Relaxed structures: Fm-3m KBr(110) on P-4m2 AlGaAs2(112) [zincblende (110)]

3 cells of KBr(110) on 2 of AlGaAs2(112), with [1-1-2] along [11-1]; the film is strained by −0.1% and −0.3% in the plane and +0.2% along its normal. The learned potential PET-MAD placed the film on the substrate, for up to three pairs of terminations. DFT then relaxed up to 6 Å on each side of the interface, with the rest of the substrate held and the rest of the film rigid, and the same atoms of each slab alone.

The interface (22 Al, 44 As, 24 Br, 22 Ga and 24 K atoms), relaxed in r2SCAN+rVV10:
136
Lattice="0 8.0066 0 -11.3021 0 0 0 0 53.76" pbc="T T F"
As -7.258 1.961 7.117
As -1.607 1.961 7.117
As -7.23 5.956 7.126
As -1.579 5.956 7.126
Ga -6.07 3.949 7.802
Ga -0.419 3.949 7.802
Al -6.07 7.971 7.791
Al -0.419 7.971 7.791
Al -8.463 5.964 9.25
Al -2.811 5.964 9.25
Ga -8.463 1.949 9.275
Ga -2.812 1.949 9.275
As -9.878 3.96 9.375
As -4.227 3.96 9.375
As -9.885 7.957 9.361
As -4.234 7.957 9.361
As -7.082 1.963 11.342
As -1.431 1.963 11.342
As -7.097 5.951 11.323
As -1.446 5.951 11.323
Al -5.661 3.962 11.37
Al -0.01 3.962 11.37
Ga -5.672 7.954 11.369
Ga -0.021 7.954 11.369
As -9.889 3.95 13.349
As -4.238 3.95 13.349
Al -8.477 1.95 13.351
Al -2.825 1.95 13.351
Ga -8.477 5.953 13.351
Ga -2.825 5.953 13.351
As -9.889 7.957 13.353
As -4.238 7.957 13.353
As -7.064 1.955 15.351
As -1.413 1.955 15.351
Ga -5.651 3.959 15.353
Ga 0 3.959 15.353
As -7.064 5.963 15.355
As -1.413 5.963 15.355
Al -5.651 7.962 15.353
Al 0 7.962 15.353
Ga -8.477 1.965 17.354
Ga -2.825 1.965 17.354
As -9.889 3.969 17.356
As -4.238 3.969 17.356
Al -8.477 5.968 17.354
Al -2.825 5.968 17.354
As -9.889 7.968 17.352
As -4.238 7.968 17.352
As -7.064 1.974 19.358
As -1.413 1.974 19.358
Al -5.651 3.974 19.356
Al 0 3.974 19.356
As -7.064 5.973 19.354
As -1.413 5.973 19.354
Ga -5.651 7.977 19.356
Ga 0 7.977 19.356
Al -8.477 1.98 21.358
Al -2.825 1.98 21.358
As -9.889 3.979 21.355
As -4.238 3.979 21.355
Ga -8.477 5.983 21.358
Ga -2.825 5.983 21.358
As -9.889 7.987 21.36
As -4.238 7.987 21.36
Ga -0.014 3.992 23.329
Al -5.654 7.978 23.343
Al -0.021 7.96 23.334
As -7.079 1.966 23.365
As -1.42 1.974 23.368
Ga -5.66 3.975 23.363
As -7.075 5.982 23.388
As -1.462 5.976 23.392
As -9.837 3.994 25.313
As -9.877 7.932 25.322
As -4.212 7.993 25.349
Ga -8.493 1.947 25.389
Ga -2.821 2.021 25.404
As -4.298 3.969 25.404
Al -2.849 5.943 25.454
Al -8.396 5.973 25.482
Al -0.387 3.982 26.826
Ga -6.067 8.001 26.898
Ga -0.4 7.955 26.899
Al -5.847 3.909 27.321
As -7.313 1.957 27.512
As -1.543 1.976 27.524
As -7.171 5.983 27.622
As -1.581 5.956 27.573
Br -4.613 3.501 29.346
K -8.565 0.334 30.193
K -4.346 6.447 30.231
K -1.061 3.453 30.509
Br -10.274 5.785 30.525
Br -2.516 0.741 30.836
Br -10.104 2.007 32.64
Br -6.472 7.396 32.575
K -4.542 2.059 32.762
K -8.346 4.71 32.754
Br -2.782 4.776 32.793
K -0.696 7.309 32.8
K -8.317 0.705 35.061
Br -2.666 0.705 35.061
Br -6.433 3.374 35.061
K -0.782 3.374 35.061
Br -10.2 6.043 35.061
K -4.549 6.043 35.061
Br -10.2 2.039 37.38
K -4.549 2.039 37.38
K -8.317 4.708 37.38
Br -2.666 4.708 37.38
Br -6.433 7.377 37.38
K -0.782 7.377 37.38
K -8.317 0.705 39.7
Br -2.666 0.705 39.7
Br -6.433 3.374 39.7
K -0.782 3.374 39.7
Br -10.2 6.043 39.7
K -4.549 6.043 39.7
Br -10.2 2.039 42.02
K -4.549 2.039 42.02
K -8.317 4.708 42.02
Br -2.666 4.708 42.02
Br -6.433 7.377 42.02
K -0.782 7.377 42.02
Br -2.666 0.712 44.349
Br -6.433 3.381 44.349
Br -10.201 6.05 44.349
K -8.311 0.708 44.385
K -0.776 3.377 44.385
K -4.544 6.045 44.385
Br -10.197 2.034 46.625
K -4.558 2.042 46.565
K -8.326 4.71 46.565
Br -2.662 4.703 46.625
Br -6.429 7.372 46.625
K -0.791 7.379 46.565

The strained slab of Fm-3m KBr(110) alone (24 Br and 24 K atoms), relaxed in r2SCAN+rVV10:
48
Lattice="0 8.0066 0 -11.3021 0 0 0 0 30.24" pbc="T T F"
Br -2.655 0.685 7.038
Br -6.422 3.358 7.03
Br -10.195 6.023 7.039
K -8.329 0.698 7.097
K -0.794 3.372 7.096
K -4.555 6.041 7.099
Br -10.21 2.035 9.319
K -4.547 2.027 9.276
K -8.308 4.693 9.28
Br -2.675 4.7 9.321
Br -6.438 7.371 9.318
K -0.777 7.362 9.286
K -8.319 0.693 11.645
Br -2.668 0.693 11.645
Br -6.436 3.362 11.645
K -0.785 3.362 11.645
Br -10.203 6.03 11.645
K -4.552 6.03 11.645
Br -10.203 2.027 13.965
K -4.552 2.027 13.965
K -8.319 4.696 13.965
Br -2.668 4.696 13.965
Br -6.436 7.365 13.965
K -0.785 7.365 13.965
K -8.319 0.693 16.285
Br -2.668 0.693 16.285
Br -6.436 3.362 16.285
K -0.785 3.362 16.285
Br -10.203 6.03 16.285
K -4.552 6.03 16.285
Br -10.203 2.027 18.605
K -4.552 2.027 18.605
K -8.319 4.696 18.605
Br -2.668 4.696 18.605
Br -6.436 7.365 18.605
K -0.785 7.365 18.605
Br -2.669 0.7 20.934
Br -6.436 3.369 20.934
Br -10.203 6.038 20.934
K -8.314 0.696 20.969
K -0.779 3.364 20.969
K -4.546 6.033 20.969
K -4.561 2.029 23.15
K -8.328 4.698 23.15
K -0.794 7.367 23.15
Br -10.199 2.022 23.21
Br -2.665 4.691 23.21
Br -6.432 7.36 23.21
